Relaxed structures from a DFT study of the aqueous equilibrium [Ni(NO3)2(H2O)4] + NO3⁻ ⇌ [Ni(NO3)3(H2O)3]⁻ + H2O; ligand, in any protonation state: nitrate

They can include metastable forms and fragments. Learned potentials proposed many of the starting structures.

A dissolved species (6 H, 3 N, 1 Ni and 12 O atoms, charge -1, triplet), relaxed in B3LYP-D4 in a continuum of water:
22
pbc="F F F"
Ni 0.014 0.145 -0.263
O 1.7 -0.337 0.875
N 2.117 0.223 1.938
O 3.011 -0.329 2.585
O 1.628 1.31 2.308
O -0.021 -1.872 -0.84
N 0.826 -2.523 -1.531
O 1.759 -1.927 -2.106
O 0.7 -3.748 -1.619
O -1.131 -0.527 1.361
N -2.229 -0.016 1.75
O -2.742 -0.431 2.792
O -2.763 0.891 1.077
O -0.095 2.116 0.38
O -1.661 0.504 -1.447
O 1.295 0.714 -1.791
H -0.993 2.316 0.695
H 0.474 2.087 1.183
H -2.355 0.72 -0.789
H -1.97 -0.298 -1.899
H 0.827 1.136 -2.529
H 1.61 -0.156 -2.13

A dissolved species (4 H, 3 N, 1 Ni and 11 O atoms, charge -1, triplet), relaxed in B3LYP-D4 in a continuum of water:
19
pbc="F F F"
Ni -0.098 0.054 -0.229
O 1.849 0.555 -0.763
N 2.719 1.154 -0.049
O 3.76 1.537 -0.587
O 2.509 1.339 1.166
O -0.672 0.905 -2.124
N -0.846 2.048 -1.603
O -0.636 2.115 -0.352
O -1.192 3.018 -2.256
O -2.112 -0.341 0.096
N -2.609 -1.392 0.619
O -3.79 -1.373 0.97
O -1.904 -2.411 0.759
O 0.298 -0.092 1.777
O 0.306 -1.891 -0.727
H 1.176 -2.201 -0.428
H 0.439 -1.001 2.086
H -0.364 -2.392 -0.209
H 1.166 0.366 1.854

A dissolved species (2 H, 3 N, 1 Ni and 10 O atoms, charge -1, triplet), relaxed in B3LYP-D4 in a continuum of water:
16
pbc="F F F"
Ni -0.275 0.12 -0.175
O -1.531 0.386 -1.878
N -1.675 1.623 -1.624
O -1.069 2.033 -0.583
O -2.342 2.361 -2.323
O 0.659 0.501 1.598
N 1.858 0.177 1.905
O 2.205 0.276 3.083
O 2.639 -0.222 1.023
O -0.301 -1.967 0.1
N -1.376 -1.928 0.782
O -1.874 -0.771 0.935
O -1.885 -2.929 1.249
O 1.394 0.398 -1.313
H 2.118 0.14 -0.699
H 1.455 -0.196 -2.079

A dissolved species (6 H, 3 N, 1 Ni and 12 O atoms, charge -1, triplet), relaxed in B3LYP-D4 in a continuum of water:
22
pbc="F F F"
Ni -0.144 0.231 -0.196
O -0.716 -1.289 -1.529
N -0.277 -1.539 -2.695
O 0.464 -0.719 -3.277
O -0.601 -2.6 -3.236
O 3.469 -1.609 0.767
N 2.538 -0.801 0.835
O 1.713 -0.738 -0.131
O 2.403 -0.052 1.825
O -0.755 -1.12 1.283
N -1.585 -0.901 2.223
O -1.646 -1.704 3.158
O -2.32 0.107 2.183
O 0.552 1.469 -1.704
O 0.401 1.65 1.218
O -2.043 1.052 -0.366
H 0.668 0.833 -2.449
H 1.435 1.824 -1.513
H 1.154 1.198 1.666
H -0.277 1.788 1.899
H -2.026 2.013 -0.496
H -2.41 0.906 0.535

A dissolved species (6 H, 3 N, 1 Ni and 12 O atoms, charge -1, triplet), relaxed in B3LYP-D4 in a continuum of water:
22
pbc="F F F"
Ni -0.203 0.124 -0.117
O 1.257 -1.362 -0.379
N 1.085 -2.615 -0.52
O 2.058 -3.363 -0.396
O -0.049 -3.066 -0.782
O -0.972 -0.884 1.547
N -0.363 -1.209 2.616
O -0.91 -2 3.39
O 0.76 -0.728 2.869
O 0.5 0.957 -1.905
N 0.653 2.194 -2.169
O 1.32 2.509 -3.158
O 0.129 3.058 -1.438
O -1.639 -0.919 -1.194
O 1.28 1.107 0.952
O -1.552 1.674 0.192
H 1.278 0.601 1.797
H -1.252 -1.825 -1.215
H -1.686 -0.628 -2.119
H 1.036 2.017 1.183
H -1.115 2.419 -0.278
H -1.616 1.941 1.123

A dissolved species (4 H, 3 N, 1 Ni and 11 O atoms, charge -1, triplet), relaxed in B3LYP-D4 in a continuum of water:
19
pbc="F F F"
Ni -0.151 0.212 -0.04
O -2.057 -0.551 0.266
N -2.529 -1.621 -0.241
O -1.939 -2.173 -1.19
O -3.573 -2.084 0.225
O 1.656 1.196 -0.345
N 2.75 1.017 0.283
O 3.668 1.822 0.111
O 2.877 0.041 1.049
O -1.042 2.174 -0.035
N -0.914 2.274 1.223
O -0.39 1.269 1.798
O -1.267 3.264 1.839
O 0.707 -1.513 0.662
O -0.172 -0.278 -2.03
H 0.784 -2.216 -0.003
H 1.625 -1.219 0.866
H 0.697 -0.527 -2.384
H -0.728 -1.089 -2.053

A dissolved species (2 H, 3 N, 1 Ni and 10 O atoms, charge -1, triplet), relaxed in B3LYP-D4 in a continuum of water:
16
pbc="F F F"
Ni -0.083 0.329 0.053
O 0.802 0.685 1.967
N 1.939 0.307 1.547
O 1.974 -0.041 0.322
O 2.924 0.277 2.259
O -0.666 -1.502 0.735
N -0.461 -2.627 0.161
O -0.687 -3.657 0.797
O -0.049 -2.659 -1.013
O -1.901 1.386 0.241
N -1.366 2.484 -0.117
O -0.124 2.418 -0.376
O -1.999 3.519 -0.205
O -0.37 -0.116 -1.917
H -0.221 -1.087 -1.944
H 0.287 0.282 -2.511

A dissolved species (6 H, 3 N, 1 Ni and 12 O atoms, charge -1, triplet), relaxed in B3LYP-D4 in a continuum of water:
22
pbc="F F F"
Ni -0.07 0.252 -0.05
O -0.595 0.857 -1.989
N -0.013 1.716 -2.724
O 0.836 2.489 -2.232
O -0.309 1.771 -3.921
O -0.798 -1.637 -0.594
N -1.757 -2.292 -0.075
O -1.844 -3.5 -0.309
O -2.592 -1.712 0.65
O 0.268 -0.409 1.91
N 0.976 -1.395 2.291
O 0.872 -1.783 3.458
O 1.759 -1.949 1.493
O 0.748 2.093 0.442
O -1.928 0.907 0.599
O 1.745 -0.456 -0.767
H -2.399 0.055 0.751
H 0.947 2.464 -0.449
H 1.6 2.023 0.903
H -1.888 1.349 1.462
H 2.43 0.23 -0.803
H 2.014 -1.071 -0.046

A dissolved species with 12 outer waters (30 H, 3 N, 1 Ni and 24 O atoms, charge -1, triplet), relaxed in B3LYP-D4 in a continuum of water:
58
pbc="F F F"
Ni 0.565 0.255 0.237
O 1.331 -1.62 -0.488
N 0.641 -2.684 -0.622
O 1.192 -3.776 -0.494
O -0.575 -2.597 -0.897
O -0.578 -0.882 1.582
N -0.378 -1.086 2.816
O -1.242 -1.704 3.461
O 0.658 -0.679 3.37
O 1.705 1.263 -1.181
N 1.488 2.404 -1.683
O 2.336 2.857 -2.481
O 0.47 3.046 -1.397
O -0.996 0.078 -1.125
O 2.265 0.35 1.409
O -0.154 1.971 1.102
H 1.958 0.027 2.281
H -1.133 -0.895 -1.13
H -0.677 0.279 -2.053
H 2.524 1.309 1.524
H -0.353 2.603 0.391
H -0.968 1.865 1.674
O 2.55 0.48 -4.056
H 2.878 0.534 -4.966
H 2.731 1.355 -3.657
O -4.216 0.314 1.559
H -3.993 0.614 0.646
H -4.003 -0.647 1.592
O -0.226 0.45 -3.66
H 0.743 0.438 -3.837
H -0.538 1.289 -4.031
O -2.68 -4.173 0.118
H -3.284 -4.33 -0.623
H -1.897 -3.742 -0.284
O -2.183 1.615 2.78
H -2.549 2.442 3.129
H -2.956 1.136 2.375
O 4.675 -0.104 -0.092
H 4.365 -0.568 -0.906
H 3.884 -0.088 0.485
O -3.558 -2.344 1.986
H -3.288 -2.985 1.285
H -2.737 -2.162 2.492
O -3.427 1.342 -0.891
H -3.248 2.279 -0.722
H -2.535 0.926 -0.973
O 3.56 -1.421 -2.268
H 3.251 -0.768 -2.934
H 2.775 -1.587 -1.711
O 3.059 2.903 1.488
H 2.302 3.45 1.228
H 3.654 2.891 0.695
O 4.708 2.578 -0.691
H 4.103 2.684 -1.446
H 4.748 1.6 -0.54
O -5.592 -3.261 3.6
H -4.864 -2.929 3.019
H -6.291 -2.596 3.518

A dissolved species with 12 outer waters (30 H, 3 N, 1 Ni and 24 O atoms, charge -1, triplet), relaxed in B3LYP-D4 in a continuum of water:
58
pbc="F F F"
Ni 0.722 -0.279 0.323
O 2.243 -1.389 -0.603
N 2.158 -2.378 -1.39
O 3.168 -2.699 -2.038
O 1.092 -3.008 -1.501
O 0.215 -1.884 1.602
N 1.018 -2.637 2.254
O 0.597 -3.713 2.683
O 2.191 -2.271 2.442
O 1.327 1.179 -1.082
N 1.056 2.407 -1.18
O 1.666 3.09 -2.014
O 0.177 2.924 -0.455
O -0.747 -1.019 -0.897
O 2.28 0.326 1.577
O -0.608 0.985 1.274
H 2.5 -0.524 2.019
H -0.381 -1.87 -1.209
H -0.93 -0.485 -1.729
H 1.935 0.917 2.299
H -0.563 1.794 0.718
H -1.561 0.675 1.274
O -2.477 -2.553 1.564
H -2.696 -3.285 0.969
H -1.499 -2.455 1.528
O -3.346 -2.268 4.172
H -4.034 -2.918 4.38
H -3.06 -2.48 3.253
O -4.142 0.335 3.809
H -3.94 -0.61 4.024
H -5.108 0.402 3.844
O 4.766 -0.228 -2.229
H 4.658 0.236 -1.364
H 4.297 -1.078 -2.119
O -4.202 1.422 -0.847
H -4.582 0.764 -1.449
H -3.838 0.898 -0.091
O 3.208 1.422 -3.794
H 3.774 0.821 -3.247
H 2.776 2.015 -3.149
O 1.036 -0.023 -4.569
H 0.931 0.12 -5.521
H 1.842 0.499 -4.316
O -1.264 0.3 -3.112
H -0.436 0.315 -3.648
H -1.494 1.231 -2.885
O -3.106 0.113 1.283
H -3.533 0.283 2.16
H -2.98 -0.865 1.258
O -2.186 2.742 -2.183
H -2.907 2.301 -1.669
H -1.515 2.979 -1.519
O 0.932 1.737 3.432
H 1.044 2.699 3.461
H 0.185 1.581 2.811
O 4.44 1.249 0.085
H 5.213 1.224 0.669
H 3.691 0.933 0.64
